Relaxed crystal structures

Hf4Zr3SbO16 (P1), relaxed in r2SCAN:
{"group": "P1", "cell": {"a": 7.142, "b": 9.246, "c": 10.747, "alpha": 52.06, "beta": 87.39, "gamma": 87.98}, "sites": [["Hf", "1a", 0.1162, 0.8838, 0.0741], ["Hf", "1a", 0.1151, 0.8726, 0.5806], ["Hf", "1a", 0.5972, 0.3641, 0.3507], ["Hf", "1a", 0.5973, 0.3731, 0.8464], ["Hf", "1a", 0.6276, 0.8443, 0.0658], ["Hf", "1a", 0.6308, 0.8483, 0.5634], ["Hf", "1a", 0.0726, 0.3616, 0.3152], ["Hf", "1a", 0.0803, 0.356, 0.808], ["Sb", "1a", 0.3621, 0.0818, 0.1881], ["Zr", "1a", 0.3512, 0.0759, 0.6974], ["Zr", "1a", 0.8658, 0.6284, 0.414], ["Zr", "1a", 0.8613, 0.6169, 0.9229], ["Zr", "1a", 0.8859, 0.1066, 0.2131], ["Sb", "1a", 0.8589, 0.0978, 0.7237], ["Zr", "1a", 0.3809, 0.5902, 0.4909], ["Zr", "1a", 0.372, 0.5893, 0.9951], ["O", "1a", 0.1549, 0.1031, 0.3061], ["O", "1a", 0.1548, 0.1068, 0.8257], ["O", "1a", 0.6493, 0.5884, 0.5786], ["O", "1a", 0.645, 0.5886, 0.0812], ["O", "1a", 0.4123, 0.3422, 1.0295], ["O", "1a", 0.4178, 0.3476, 0.5235], ["O", "1a", 0.8554, 0.8911, 0.1893], ["O", "1a", 0.8514, 0.8634, 0.6978], ["O", "1a", 0.3531, 0.4001, 0.2485], ["O", "1a", 0.3581, 0.3967, 0.7474], ["O", "1a", 0.8926, 0.8561, 0.4584], ["O", "1a", 0.8933, 0.8483, 0.9675], ["O", "1a", 0.1254, 0.135, 0.0524], ["O", "1a", 0.1438, 0.1259, 0.5336], ["O", "1a", 0.5929, 0.6386, 0.3055], ["O", "1a", 0.5915, 0.626, 0.8098], ["O", "1a", 0.2777, 0.836, 0.2717], ["O", "1a", 0.266, 0.8191, 0.7769], ["O", "1a", 0.8345, 0.3783, 0.4552], ["O", "1a", 0.8157, 0.3434, -0.0036], ["O", "1a", 0.5906, 0.0227, 0.3055], ["O", "1a", 0.5929, 0.0169, 0.8166], ["O", "1a", 0.09, 0.5218, 0.5587], ["O", "1a", 0.0859, 0.5176, 0.0636], ["O", "1a", 0.5247, 0.0815, 0.03], ["O", "1a", 0.5479, 0.0817, 0.5292], ["O", "1a", 0.0641, 0.6149, 0.2628], ["O", "1a", 0.0466, 0.5936, 0.7714], ["O", "1a", 0.8309, 0.2592, 0.2936], ["O", "1a", 0.8227, 0.2649, 0.7999], ["O", "1a", 0.3567, 0.7863, 0.541], ["O", "1a", 0.3547, 0.7917, 0.0346]]}
